Relaxed crystal structures

Hg2Cd2TeS3 (C2), relaxed in r2SCAN+rVV10:
{"group": "C2", "cell": {"a": 13.498, "b": 6.039, "c": 6.027, "beta": 116.77}, "sites": [["Cd", "4c", 0.1358, 0, 0.8617], ["Hg", "4c", 0.1285, 0.5367, 0.3866], ["Te", "2a", 0, 0.2571, 0], ["S", "2b", 0, 0.772, 0.5], ["S", "4c", 0.2496, 0.2727, 0.7502]]}
